Relaxed surfaces of SiAs2Zn3Se2 (P-4m2)

Miller indices refer to the conventional cell with roughly a = 4.0 Å, c = 11.2 Å. A slab's termination, or an adsorbate's site, needn't be the most stable one. Unless it was free, the lattice is the bulk crystal's, which may come from another functional.

A (114) slab (12 As, 12 Se, 6 Si and 18 Zn atoms), relaxed in r2SCAN:
48
Lattice="5.5696 0 0 0 15.9348 0 0 0 23.9744" pbc="T T F"
Se 4.236 2.092 6.746
As 4.313 13.927 6.717
Se 4.129 6.179 6.797
As 3.908 10.236 7
Zn 5.368 0.055 7.386
Zn 5.252 4.15 7.389
Zn 5.15 8.227 7.5
Si 5.243 12.08 7.613
Zn 2.942 2.15 8.796
Zn 2.975 14.002 8.818
Zn 2.858 6.204 8.879
Se 1.591 0.116 8.979
Se 1.5 4.155 8.953
As 1.39 8.142 9.08
Si 2.786 10.081 9.099
As 1.479 12.081 9.103
Se 4.282 2.185 10.887
As 4.201 6.204 10.946
Zn 0.131 0.17 10.977
Zn 0.066 4.232 10.966
As 4.234 10.112 11.035
Se 4.254 14.127 10.966
Si 0.034 8.144 11.062
Zn 0.063 12.121 11.109
Zn 2.847 2.228 12.865
As 1.449 4.237 12.939
Si 2.819 6.205 12.913
Se 1.469 0.222 13.009
As 1.416 8.145 13.028
Zn 2.851 10.117 13.008
Zn 2.916 14.179 12.997
Se 1.497 12.164 13.088
As 4.264 2.268 14.871
Si 0.001 4.268 14.876
As 4.175 6.207 14.894
Se 4.285 10.194 15.021
Se 4.376 14.233 14.995
Zn 0.074 8.145 15.095
Zn 0.191 0.347 15.157
Zn 0.158 12.199 15.179
Si 2.459 2.269 16.361
Zn 2.365 6.122 16.474
Zn 2.467 10.199 16.585
Zn 2.583 14.294 16.588
As 1.123 4.113 16.974
Se 1.344 8.17 17.178
Se 1.451 12.257 17.229
As 1.528 0.422 17.257

A (001) slab (4 As, 4 Se, 2 Si and 6 Zn atoms), relaxed in r2SCAN:
16
Lattice="5.5696 0 0 0 5.5696 0 0 0 25.3345" pbc="T T F"
Zn 0 0 8.179
Se 1.579 1.579 8.35
Se 3.991 3.991 8.35
Zn 2.785 0 9.859
Zn 0 2.785 9.859
As 4.194 1.376 11.282
As 1.376 4.194 11.282
Si 2.785 2.785 12.644
Si 0 0 12.69
As 1.409 1.409 14.052
As 4.161 4.161 14.052
Zn 2.785 0 15.475
Zn 0 2.785 15.475
Se 4.364 1.206 16.984
Se 1.206 4.364 16.984
Zn 2.785 2.785 17.155

A (100) slab (6 As, 6 Se, 3 Si and 9 Zn atoms), relaxed in r2SCAN with the first 8 atoms held:
24
Lattice="3.9383 0 0 0 11.3945 0 0 0 23.7858" pbc="T T F"
Si 0 0 10.908
As 1.969 1.385 10.908
Zn 0 5.697 10.908
Se 1.969 7.143 10.908
Zn 1.969 2.793 12.877
Se 0 4.251 12.877
Zn 1.969 8.601 12.877
As 0 10.009 12.877
As 1.969 1.347 6.654
Se 1.969 7.285 6.786
Zn 0 6.123 7.423
Si 0 0.3 7.45
Zn 1.969 2.715 8.851
Se 0 4.219 8.873
Zn 1.969 8.556 8.874
As 0 9.985 9.008
As 1.969 1.376 14.845
Se 1.969 7.055 14.807
Si 0 11.369 14.874
Zn 0 5.606 14.978
Zn 1.969 8.97 16.243
Zn 1.969 3.136 16.469
As 0 10.219 16.877
Se 0 4.341 17.049

A (201) slab (12 As, 12 Se, 6 Si and 18 Zn atoms), relaxed in r2SCAN with the first 18 atoms held:
48
Lattice="3.9383 0 0 0 23.1269 0 0 0 25.3426" pbc="T T F"
As 1.969 11.922 10.611
Zn 1.969 1.746 10.851
Se 0 3.183 11.099
Zn 0 16.171 11.345
Se 1.969 17.597 11.592
Zn 1.969 7.47 11.84
As 0 8.857 12.08
Si 0 21.786 12.316
As 1.969 0.024 12.551
Zn 1.969 12.974 12.791
Se 0 14.411 13.039
Zn 0 4.273 13.286
Se 1.969 5.698 13.532
Zn 1.969 18.698 13.78
As 0 20.085 14.02
Si 0 9.887 14.256
As 1.969 11.252 14.492
Zn 1.969 1.076 14.732
Se 0 3.963 7.018
Zn 1.969 2.705 7.407
Se 1.969 18.566 7.533
Zn 0 17.353 7.936
As 0 9.746 8.154
Si 0 22.402 8.502
As 1.969 0.608 8.609
Zn 1.969 8.431 8.575
Se 0 15.172 8.981
Zn 0 4.896 9.282
Zn 1.969 13.833 9.252
Se 1.969 6.287 9.656
Zn 1.969 19.389 9.874
As 0 20.768 10.174
Si 0 10.521 10.318
Se 0 2.531 14.971
Zn 0 15.347 15.376
Se 1.969 16.828 15.423
Zn 1.969 6.737 15.789
As 0 8.167 15.877
Si 0 21.248 16.154
As 1.969 22.594 16.564
Zn 1.969 12.405 16.677
Zn 0 4.094 16.78
Se 0 13.717 17.144
Zn 1.969 18.538 17.094
Se 1.969 5.128 17.615
Si 0 9.615 17.69
As 0 19.719 17.934
As 1.969 10.514 18.637
